Relaxed structures from a DFT study of these cases:
- Co on Ir's site in IrAl (Pm-3m)
- Co on Al's site in IrAl (Pm-3m)

They can include metastable forms and reference structures, such as a clean host or a free molecule. Learned potentials proposed many of the starting structures, and made any amorphous part.

A periodic cell (Al108CoIr107, net moment 1.9 μB), relaxed in r2SCAN:
216
Lattice="8.9818 8.9818 8.9818 -8.9818 8.9818 -8.9818 -8.9818 -8.9818 8.9818" pbc="T T T"
Al -7.523 7.523 -7.523
Ir -8.982 5.988 -5.988
Ir -5.994 5.994 -5.994
Ir -5.988 8.982 -5.988
Al -10.478 4.495 -4.495
Al -7.485 4.495 -4.495
Al -4.491 4.491 -4.491
Al -7.488 7.488 -4.494
Al -4.495 7.485 -4.495
Al -4.495 10.478 -4.495
Ir -11.976 2.994 -2.994
Ir -8.982 2.995 -2.995
Ir -5.987 2.994 -2.994
Ir -2.988 2.988 -2.988
Ir -8.982 5.987 -2.992
Ir -5.988 5.988 -2.995
Ir -2.994 5.987 -2.994
Ir -5.987 8.982 -2.992
Ir -2.995 8.982 -2.995
Ir -2.994 11.976 -2.994
Al -13.476 1.494 -1.494
Al -10.478 1.497 -1.497
Al -7.486 1.497 -1.497
Al -4.488 1.494 -1.494
Al -1.459 1.459 -1.459
Al -10.48 4.491 -1.498
Al -7.484 4.491 -1.498
Al -4.487 4.487 -1.497
Al -1.494 4.488 -1.494
Al -7.485 7.485 -1.496
Al -4.491 7.484 -1.498
Al -1.497 7.486 -1.497
Al -4.491 10.48 -1.498
Al -1.497 10.478 -1.497
Al -1.494 13.476 -1.494
Ir -14.955 0 0
Ir -11.961 0 0
Ir -8.982 0 0
Ir -6.003 0 0
Ir -3.008 0 0
Co 0 0 0
Ir -11.974 2.995 0
Ir -8.982 2.995 0
Ir -5.99 2.995 0
Ir -2.994 2.994 0
Ir 0 3.008 0
Ir -8.982 5.986 0
Ir -5.987 5.987 0
Ir -2.995 5.99 0
Ir 0 6.003 0
Ir -5.986 8.982 0
Ir -2.995 8.982 0
Ir 0 8.982 0
Ir -2.995 11.974 0
Ir 0 11.961 0
Ir 0 14.955 0
Al -13.476 -1.494 1.494
Al -10.478 -1.497 1.497
Al -7.486 -1.497 1.497
Al -4.488 -1.494 1.494
Al -1.459 -1.459 1.459
Al -13.476 1.494 1.494
Al -10.478 1.497 1.497
Al -7.486 1.497 1.497
Al -4.488 1.494 1.494
Al -1.459 1.459 1.459
Al 1.459 1.459 1.459
Al -10.48 4.491 1.498
Al -7.484 4.491 1.498
Al -4.487 4.487 1.497
Al -1.494 4.488 1.494
Al 1.494 4.488 1.494
Al -7.485 7.485 1.496
Al -4.491 7.484 1.498
Al -1.497 7.486 1.497
Al 1.497 7.486 1.497
Al -4.491 10.48 1.498
Al -1.497 10.478 1.497
Al 1.497 10.478 1.497
Al -1.494 13.476 1.494
Al 1.494 13.476 1.494
Ir -11.976 -2.994 2.994
Ir -8.982 -2.995 2.995
Ir -5.987 -2.994 2.994
Ir -2.988 -2.988 2.988
Ir -11.974 0 2.995
Ir -8.982 0 2.995
Ir -5.99 0 2.995
Ir -2.994 0 2.994
Ir 0 0 3.008
Ir -11.976 2.994 2.994
Ir -8.982 2.995 2.995
Ir -5.987 2.994 2.994
Ir -2.988 2.988 2.988
Ir 0 2.994 2.994
Ir 2.988 2.988 2.988
Ir -8.982 5.987 2.992
Ir -5.988 5.988 2.995
Ir -2.994 5.987 2.994
Ir 0 5.99 2.995
Ir 2.994 5.987 2.994
Ir -5.987 8.982 2.992
Ir -2.995 8.982 2.995
Ir 0 8.982 2.995
Ir 2.995 8.982 2.995
Ir -2.994 11.976 2.994
Ir 0 11.974 2.995
Ir 2.994 11.976 2.994
Al -10.478 -4.495 4.495
Al -7.485 -4.495 4.495
Al -4.491 -4.491 4.491
Al -10.48 -1.498 4.491
Al -7.484 -1.498 4.491
Al -4.487 -1.497 4.487
Al -1.494 -1.494 4.488
Al -10.48 1.498 4.491
Al -7.484 1.498 4.491
Al -4.487 1.497 4.487
Al -1.494 1.494 4.488
Al 1.494 1.494 4.488
Al -10.478 4.495 4.495
Al -7.485 4.495 4.495
Al -4.491 4.491 4.491
Al -1.497 4.487 4.487
Al 1.497 4.487 4.487
Al 4.491 4.491 4.491
Al -7.488 7.488 4.494
Al -4.495 7.485 4.495
Al -1.498 7.484 4.491
Al 1.498 7.484 4.491
Al 4.495 7.485 4.495
Al -4.495 10.478 4.495
Al -1.498 10.48 4.491
Al 1.498 10.48 4.491
Al 4.495 10.478 4.495
Ir -8.982 -5.988 5.988
Ir -5.994 -5.994 5.994
Ir -8.982 -2.992 5.987
Ir -5.988 -2.995 5.988
Ir -2.994 -2.994 5.987
Ir -8.982 0 5.986
Ir -5.987 0 5.987
Ir -2.995 0 5.99
Ir 0 0 6.003
Ir -8.982 2.992 5.987
Ir -5.988 2.995 5.988
Ir -2.994 2.994 5.987
Ir 0 2.995 5.99
Ir 2.994 2.994 5.987
Ir -8.982 5.988 5.988
Ir -5.994 5.994 5.994
Ir -2.995 5.988 5.988
Ir 0 5.987 5.987
Ir 2.995 5.988 5.988
Ir 5.994 5.994 5.994
Ir -5.988 8.982 5.988
Ir -2.992 8.982 5.987
Ir 0 8.982 5.986
Ir 2.992 8.982 5.987
Ir 5.988 8.982 5.988
Al -7.523 -7.523 7.523
Al -7.488 -4.494 7.488
Al -4.495 -4.495 7.485
Al -7.485 -1.496 7.485
Al -4.491 -1.498 7.484
Al -1.497 -1.497 7.486
Al -7.485 1.496 7.485
Al -4.491 1.498 7.484
Al -1.497 1.497 7.486
Al 1.497 1.497 7.486
Al -7.488 4.494 7.488
Al -4.495 4.495 7.485
Al -1.498 4.491 7.484
Al 1.498 4.491 7.484
Al 4.495 4.495 7.485
Al -7.523 7.523 7.523
Al -4.494 7.488 7.488
Al -1.496 7.485 7.485
Al 1.496 7.485 7.485
Al 4.494 7.488 7.488
Al 7.523 7.523 7.523
Ir -5.988 -5.988 8.982
Ir -5.987 -2.992 8.982
Ir -2.995 -2.995 8.982
Ir -5.986 0 8.982
Ir -2.995 0 8.982
Ir 0 0 8.982
Ir -5.987 2.992 8.982
Ir -2.995 2.995 8.982
Ir 0 2.995 8.982
Ir 2.995 2.995 8.982
Ir -5.988 5.988 8.982
Ir -2.992 5.987 8.982
Ir 0 5.986 8.982
Ir 2.992 5.987 8.982
Ir 5.988 5.988 8.982
Al -4.495 -4.495 10.478
Al -4.491 -1.498 10.48
Al -1.497 -1.497 10.478
Al -4.491 1.498 10.48
Al -1.497 1.497 10.478
Al 1.497 1.497 10.478
Al -4.495 4.495 10.478
Al -1.498 4.491 10.48
Al 1.498 4.491 10.48
Al 4.495 4.495 10.478
Ir -2.994 -2.994 11.976
Ir -2.995 0 11.974
Ir 0 0 11.961
Ir -2.994 2.994 11.976
Ir 0 2.995 11.974
Ir 2.994 2.994 11.976
Al -1.494 -1.494 13.476
Al -1.494 1.494 13.476
Al 1.494 1.494 13.476
Ir 0 0 14.955

A periodic cell (Al107CoIr108, net moment 2.8 μB), relaxed in r2SCAN:
216
Lattice="8.9818 8.9818 8.9818 -8.9818 8.9818 -8.9818 -8.9818 -8.9818 8.9818" pbc="T T T"
Al -7.485 7.522 -7.485
Ir -5.974 8.968 -5.974
Al -10.478 4.492 -4.492
Al -7.485 4.492 -4.492
Al -4.492 4.492 -4.492
Al -7.485 7.487 -4.493
Al -4.493 7.487 -4.493
Al -4.493 10.479 -4.493
Ir -11.975 2.994 -2.995
Ir -8.982 2.994 -2.994
Ir -5.988 2.994 -2.994
Ir -2.995 2.994 -2.995
Ir -8.982 5.987 -2.993
Ir -5.988 5.987 -2.993
Ir -2.994 5.988 -2.994
Ir -5.989 8.983 -2.989
Ir -2.993 8.982 -2.993
Ir -2.993 11.976 -2.993
Al -13.475 1.497 -1.495
Al -10.479 1.497 -1.496
Al -7.485 1.497 -1.497
Al -4.49 1.497 -1.496
Al -1.495 1.497 -1.495
Al -10.48 4.49 -1.496
Al -7.485 4.491 -1.497
Al -4.49 4.49 -1.496
Al -1.495 4.489 -1.495
Al -7.485 7.486 -1.498
Al -4.492 7.486 -1.498
Al -1.496 7.483 -1.496
Al -4.492 10.479 -1.498
Al -1.497 10.479 -1.497
Al -1.496 13.474 -1.496
Ir -11.971 0.001 0.001
Ir -8.98 0 0
Ir -5.989 0 0
Ir -2.999 0.001 0.001
Ir -11.971 2.992 0.001
Ir -8.98 2.994 0
Ir -5.989 2.994 0
Ir -2.999 2.992 0.001
Ir -0.014 3.008 -0.014
Ir -8.982 5.988 0
Ir -5.988 5.988 0
Ir -2.995 5.989 0
Ir 0.001 5.993 0.001
Ir -5.988 8.982 0.002
Ir -2.994 8.982 0
Ir 0 8.983 0
Ir -2.994 11.976 0
Ir 0 11.974 0
Ir 0.001 14.965 0.001
Al -13.475 -1.495 1.497
Al -10.479 -1.496 1.497
Al -7.485 -1.497 1.497
Al -4.49 -1.496 1.497
Al -1.495 -1.495 1.497
Al -13.51 1.497 1.497
Al -10.481 1.497 1.497
Al -7.485 1.497 1.497
Al -4.488 1.497 1.497
Al -1.46 1.497 1.497
Co 1.497 1.497 1.497
Al -10.479 4.49 1.497
Al -7.485 4.491 1.497
Al -4.49 4.49 1.497
Al -1.495 4.489 1.497
Al 1.497 4.454 1.497
Al -7.485 7.485 1.497
Al -4.491 7.485 1.497
Al -1.496 7.484 1.497
Al 1.497 7.482 1.497
Al -4.491 10.479 1.497
Al -1.497 10.479 1.497
Al 1.497 10.479 1.497
Al -1.496 13.473 1.497
Al 1.497 13.475 1.497
Ir -11.975 -2.995 2.994
Ir -8.982 -2.994 2.994
Ir -5.988 -2.994 2.994
Ir -2.995 -2.995 2.994
Ir -11.971 0.001 2.992
Ir -8.98 0 2.994
Ir -5.989 0 2.994
Ir -2.999 0.001 2.992
Ir -0.014 -0.014 3.008
Ir -11.971 2.992 2.992
Ir -8.98 2.994 2.994
Ir -5.989 2.994 2.994
Ir -2.999 2.992 2.992
Ir -0.014 3.008 3.008
Ir 3.008 3.008 3.008
Ir -8.982 5.988 2.994
Ir -5.988 5.988 2.994
Ir -2.995 5.989 2.994
Ir 0.001 5.993 2.992
Ir 2.992 5.993 2.992
Ir -5.988 8.982 2.992
Ir -2.994 8.982 2.994
Ir 0 8.983 2.994
Ir 2.994 8.983 2.994
Ir -2.994 11.976 2.994
Ir 0 11.974 2.994
Ir 2.994 11.974 2.994
Ir 0.001 14.965 2.992
Ir 2.992 14.965 2.992
Al -10.478 -4.492 4.492
Al -7.485 -4.492 4.492
Al -4.492 -4.492 4.492
Al -10.48 -1.496 4.49
Al -7.485 -1.497 4.491
Al -4.49 -1.496 4.49
Al -1.495 -1.495 4.489
Al -10.479 1.497 4.49
Al -7.485 1.497 4.491
Al -4.49 1.497 4.49
Al -1.495 1.497 4.489
Al 1.497 1.497 4.454
Al -10.48 4.49 4.49
Al -7.485 4.491 4.491
Al -4.49 4.49 4.49
Al -1.495 4.489 4.489
Al 1.497 4.489 4.489
Al 4.489 4.489 4.489
Al -7.485 7.486 4.492
Al -4.492 7.486 4.492
Al -1.496 7.483 4.49
Al 1.497 7.484 4.49
Al 4.49 7.483 4.49
Al -4.492 10.479 4.492
Al -1.497 10.479 4.491
Al 1.497 10.479 4.491
Al 4.491 10.479 4.491
Ir -8.982 -2.993 5.987
Ir -5.988 -2.993 5.987
Ir -2.994 -2.994 5.988
Ir -8.982 0 5.988
Ir -5.988 0 5.988
Ir -2.995 0 5.989
Ir 0.001 0.001 5.993
Ir -8.982 2.994 5.988
Ir -5.988 2.994 5.988
Ir -2.995 2.994 5.989
Ir 0.001 2.992 5.993
Ir 2.992 2.992 5.993
Ir -8.982 5.987 5.987
Ir -5.988 5.987 5.987
Ir -2.994 5.988 5.988
Ir 0 5.989 5.989
Ir 2.994 5.989 5.989
Ir 5.988 5.988 5.988
Ir -5.989 8.983 5.983
Ir -2.993 8.982 5.987
Ir 0 8.982 5.988
Ir 2.994 8.982 5.988
Ir 5.987 8.982 5.987
Al -7.485 -7.485 7.522
Al -7.485 -4.493 7.487
Al -4.493 -4.493 7.487
Al -7.485 -1.498 7.486
Al -4.492 -1.498 7.486
Al -1.496 -1.496 7.483
Al -7.485 1.497 7.485
Al -4.491 1.497 7.485
Al -1.496 1.497 7.484
Al 1.497 1.497 7.482
Al -7.485 4.492 7.486
Al -4.492 4.492 7.486
Al -1.496 4.49 7.483
Al 1.497 4.49 7.484
Al 4.49 4.49 7.483
Al -7.485 7.487 7.487
Al -4.493 7.487 7.487
Al -1.498 7.486 7.486
Al 1.497 7.485 7.485
Al 4.492 7.486 7.486
Al 7.487 7.487 7.487
Ir -5.974 -5.974 8.968
Ir -5.989 -2.989 8.983
Ir -2.993 -2.993 8.982
Ir -5.988 0.002 8.982
Ir -2.994 0 8.982
Ir 0 0 8.983
Ir -5.988 2.992 8.982
Ir -2.994 2.994 8.982
Ir 0 2.994 8.983
Ir 2.994 2.994 8.983
Ir -5.989 5.983 8.983
Ir -2.993 5.987 8.982
Ir 0 5.988 8.982
Ir 2.994 5.988 8.982
Ir 5.987 5.987 8.982
Ir -5.974 8.968 8.968
Ir 8.968 8.968 8.968
Al -4.493 -4.493 10.479
Al -4.492 -1.498 10.479
Al -1.497 -1.497 10.479
Al -4.491 1.497 10.479
Al -1.497 1.497 10.479
Al 1.497 1.497 10.479
Al -4.492 4.492 10.479
Al -1.497 4.491 10.479
Al 1.497 4.491 10.479
Al 4.491 4.491 10.479
Ir -2.993 -2.993 11.976
Ir -2.994 0 11.976
Ir 0 0 11.974
Ir -2.994 2.994 11.976
Ir 0 2.994 11.974
Ir 2.994 2.994 11.974
Al -1.496 -1.496 13.474
Al -1.496 1.497 13.473
Al 1.497 1.497 13.475
Ir 0.001 0.001 14.965
Ir 0.001 2.992 14.965
Ir 2.992 2.992 14.965
